Relaxed structures: Fm-3m Pd(110) on P4/nmm WO3(001)

8 cells of Pd(110) on 3 of WO3(001), with [001] along [110]; the film is strained by +2.0% and −3.8% in the plane and +1.9% along its normal. The learned potential PET-MAD placed the film on the substrate, for up to three pairs of terminations. DFT then relaxed up to 6 Å on each side of the interface, with the rest of the substrate held and the rest of the film rigid, and the same atoms of each slab alone.

The interface (O108Pd72W36), relaxed in r2SCAN+rVV10:
216
Lattice="5.3025 5.3025 0 -10.6049 5.3025 0 0 0 50.4" pbc="T T F"
O 0 2.65 7.235
O -5.303 7.953 7.235
O 0 7.953 7.235
W -5.297 2.653 8.919
W 0.006 2.653 8.919
W -5.297 7.955 8.919
O -1.353 1.298 9.196
O -6.662 3.998 9.184
O -3.957 4.006 9.184
O -1.36 3.998 9.184
O 1.346 4.006 9.184
O 3.942 3.998 9.184
O -9.254 6.601 9.194
O -6.656 6.601 9.196
O -3.952 6.601 9.194
O -1.353 6.601 9.196
O 1.351 6.601 9.194
O -3.957 9.309 9.184
W -7.949 5.304 9.611
W -2.647 5.304 9.611
W 2.656 5.304 9.611
O -5.305 2.655 11.242
O -0.003 2.655 11.242
O -5.305 7.958 11.242
O -7.952 5.3 11.328
O -2.65 5.3 11.328
O 2.653 5.3 11.328
W -5.302 2.651 12.997
W 0 2.651 12.997
W -5.302 7.954 12.997
O -1.326 1.326 13.254
O 1.326 1.326 13.254
O -6.628 3.977 13.254
O -3.977 3.977 13.254
O -1.326 3.977 13.254
O 1.326 3.977 13.254
O 3.977 3.977 13.254
O -6.628 6.628 13.254
O -3.977 6.628 13.254
O -1.326 6.628 13.254
O 1.326 6.628 13.254
O -3.977 9.279 13.254
W -7.954 5.303 13.51
W -2.651 5.303 13.51
W 2.651 5.303 13.51
O -5.302 2.651 15.164
O 0 2.651 15.164
O -5.302 7.954 15.164
O -7.954 5.303 15.263
O -2.651 5.303 15.263
O 2.651 5.303 15.263
W -5.302 2.651 16.917
W 0 2.651 16.917
W -5.302 7.954 16.917
O -1.326 1.326 17.174
O 1.326 1.326 17.174
O -6.628 3.977 17.174
O -3.977 3.977 17.174
O -1.326 3.977 17.174
O 1.326 3.977 17.174
O 3.977 3.977 17.174
O -6.628 6.628 17.174
O -3.977 6.628 17.174
O -1.326 6.628 17.174
O 1.326 6.628 17.174
O -3.977 9.279 17.174
W -7.954 5.303 17.43
W -2.651 5.303 17.43
W 2.651 5.303 17.43
O -5.302 2.651 19.084
O 0 2.651 19.084
O -5.302 7.954 19.084
O -7.954 5.303 19.183
O -2.651 5.303 19.183
O 2.651 5.303 19.183
W -5.302 2.651 20.838
W 0 2.651 20.838
W -5.302 7.954 20.838
O -1.326 1.326 21.094
O 1.326 1.326 21.094
O -6.628 3.977 21.094
O -3.977 3.977 21.094
O -1.326 3.977 21.094
O 1.326 3.977 21.094
O 3.977 3.977 21.094
O -6.628 6.628 21.094
O -3.977 6.628 21.094
O -1.326 6.628 21.094
O 1.326 6.628 21.094
O -3.977 9.279 21.094
W -7.954 5.303 21.351
W -2.651 5.303 21.351
W 2.651 5.303 21.351
O -5.302 2.651 23.005
O 0 2.651 23.005
O -5.302 7.954 23.005
O -7.954 5.303 23.104
O -2.651 5.303 23.104
O 2.651 5.303 23.104
W -5.302 2.651 24.758
W 0 2.651 24.758
W -5.302 7.954 24.758
O -1.326 1.326 25.014
O 1.326 1.326 25.014
O -6.628 3.977 25.014
O -3.977 3.977 25.014
O -1.326 3.977 25.014
O 1.326 3.977 25.014
O 3.977 3.977 25.014
O -6.628 6.628 25.014
O -3.977 6.628 25.014
O -1.326 6.628 25.014
O 1.326 6.628 25.014
O -3.977 9.279 25.014
W -7.946 5.311 25.287
W -2.655 5.3 25.276
W 2.649 5.299 25.276
O -5.286 2.725 26.906
O 0.074 2.666 26.902
O -5.442 7.819 26.966
O -7.915 5.338 27.064
O -2.679 5.306 27.052
O 2.654 5.277 27.053
W -5.293 2.673 28.628
W 0.021 2.659 28.624
W -5.335 7.92 28.684
O -3.959 9.172 28.833
O -1.349 1.408 28.945
O -1.371 6.731 28.945
O -1.233 4.011 28.966
O 1.235 6.599 28.977
O 1.247 1.291 29.061
O -3.93 3.907 29.08
O 1.376 3.9 29.086
O -6.544 4.015 29.082
O -4.073 6.588 29.146
O -6.55 9.297 29.138
W -7.985 5.268 29.213
W -2.629 5.313 29.184
W 2.659 5.321 29.183
O -6.691 6.683 29.275
O -2.424 5.325 30.944
O 2.67 5.523 30.943
O -8.236 5.02 30.95
Pd -1.529 1.8 32.144
Pd -10.119 5.151 32.149
Pd -0.845 6.417 32.145
Pd -3.429 3.875 32.186
Pd 1.226 4.519 32.186
Pd -5.433 5.849 32.168
Pd -7.405 7.818 32.169
Pd -2.798 8.437 32.154
Pd 0.846 2.174 33.466
Pd -5.776 3.494 33.467
Pd -1.095 4.116 33.504
Pd -7.75 5.502 33.546
Pd 1.469 6.855 33.499
Pd -5.103 8.149 33.526
Pd 3.552 4.819 33.559
Pd -3.13 6.199 33.562
Pd -1.467 1.849 34.916
Pd -3.456 3.839 34.92
Pd 1.19 4.495 34.92
Pd -10.07 5.169 34.93
Pd -5.438 5.821 34.925
Pd -0.798 6.481 34.917
Pd -7.432 7.814 34.924
Pd -2.782 8.486 34.933
Pd 0.858 2.181 36.311
Pd -5.772 3.502 36.312
Pd -1.137 4.167 36.315
Pd 3.505 4.834 36.322
Pd -7.759 5.495 36.318
Pd -3.116 6.156 36.325
Pd 1.521 6.818 36.313
Pd -5.108 8.147 36.326
Pd -1.464 1.848 37.723
Pd -3.452 3.836 37.723
Pd 1.188 4.499 37.723
Pd -10.08 5.162 37.723
Pd -5.441 5.825 37.723
Pd -0.801 6.488 37.723
Pd -7.429 7.813 37.723
Pd -2.789 8.476 37.723
Pd 0.857 2.181 39.097
Pd -5.771 3.506 39.097
Pd -1.132 4.169 39.097
Pd 3.508 4.832 39.097
Pd -7.76 5.495 39.097
Pd -3.12 6.158 39.097
Pd 1.52 6.82 39.097
Pd -5.108 8.146 39.097
Pd -1.462 1.85 40.499
Pd -3.45 3.838 40.499
Pd 1.19 4.501 40.499
Pd -10.078 5.164 40.499
Pd -5.438 5.826 40.499
Pd -0.799 6.489 40.499
Pd -7.427 7.815 40.499
Pd -2.787 8.478 40.499
Pd 0.86 2.18 41.925
Pd -5.768 3.506 41.925
Pd -1.128 4.169 41.925
Pd 3.511 4.832 41.925
Pd -7.756 5.494 41.925
Pd -3.117 6.157 41.925
Pd 1.523 6.82 41.925
Pd -5.105 8.146 41.925
Pd -1.459 1.849 43.235
Pd -3.448 3.837 43.235
Pd 1.192 4.5 43.235
Pd -10.076 5.163 43.235
Pd -5.436 5.826 43.235
Pd -0.796 6.488 43.235
Pd -7.425 7.814 43.235
Pd -2.785 8.477 43.235

The strained slab of Fm-3m Pd(110) alone (Pd72), relaxed in r2SCAN+rVV10:
72
Lattice="5.3025 5.3025 0 -10.6049 5.3025 0 0 0 25.6" pbc="T T F"
Pd -1.471 1.841 7.285
Pd -3.459 3.83 7.285
Pd 1.18 4.493 7.285
Pd -10.089 5.154 7.285
Pd -5.447 5.819 7.285
Pd -0.809 6.48 7.286
Pd -7.436 7.808 7.285
Pd -2.798 8.468 7.285
Pd 0.848 2.172 8.585
Pd -5.78 3.498 8.584
Pd -1.14 4.161 8.586
Pd 3.499 4.824 8.586
Pd -7.769 5.487 8.583
Pd -3.129 6.149 8.587
Pd 1.511 6.813 8.585
Pd -5.117 8.138 8.587
Pd -1.472 1.841 10.01
Pd -3.461 3.829 10.01
Pd 1.178 4.492 10.01
Pd -10.088 5.156 10.01
Pd -5.45 5.818 10.01
Pd -0.81 6.481 10.01
Pd -7.438 7.806 10.01
Pd -2.798 8.47 10.01
Pd 0.847 2.172 11.404
Pd -5.781 3.498 11.404
Pd -1.142 4.161 11.404
Pd 3.498 4.823 11.404
Pd -7.77 5.486 11.404
Pd -3.13 6.149 11.404
Pd 1.51 6.812 11.404
Pd -5.118 8.137 11.404
Pd -1.473 1.84 12.806
Pd -3.461 3.829 12.806
Pd 1.178 4.492 12.806
Pd -10.089 5.154 12.806
Pd -5.45 5.817 12.806
Pd -0.81 6.48 12.806
Pd -7.438 7.806 12.806
Pd -2.798 8.469 12.806
Pd 0.848 2.173 14.18
Pd -5.78 3.499 14.18
Pd -1.141 4.162 14.18
Pd 3.499 4.824 14.18
Pd -7.769 5.487 14.18
Pd -3.129 6.15 14.18
Pd 1.511 6.813 14.18
Pd -5.117 8.138 14.18
Pd -1.471 1.842 15.582
Pd -3.459 3.83 15.582
Pd 1.181 4.493 15.582
Pd -10.087 5.156 15.582
Pd -5.448 5.819 15.582
Pd -0.808 6.482 15.582
Pd -7.436 7.807 15.582
Pd -2.796 8.47 15.582
Pd 0.851 2.173 17.008
Pd -5.777 3.498 17.008
Pd -1.137 4.161 17.008
Pd 3.502 4.824 17.008
Pd -7.766 5.487 17.008
Pd -3.126 6.15 17.008
Pd 1.514 6.812 17.008
Pd -5.114 8.138 17.008
Pd -1.468 1.841 18.318
Pd -3.457 3.829 18.318
Pd 1.183 4.492 18.318
Pd -10.085 5.155 18.318
Pd -5.445 5.818 18.318
Pd -0.806 6.481 18.318
Pd -7.434 7.806 18.318
Pd -2.794 8.469 18.318
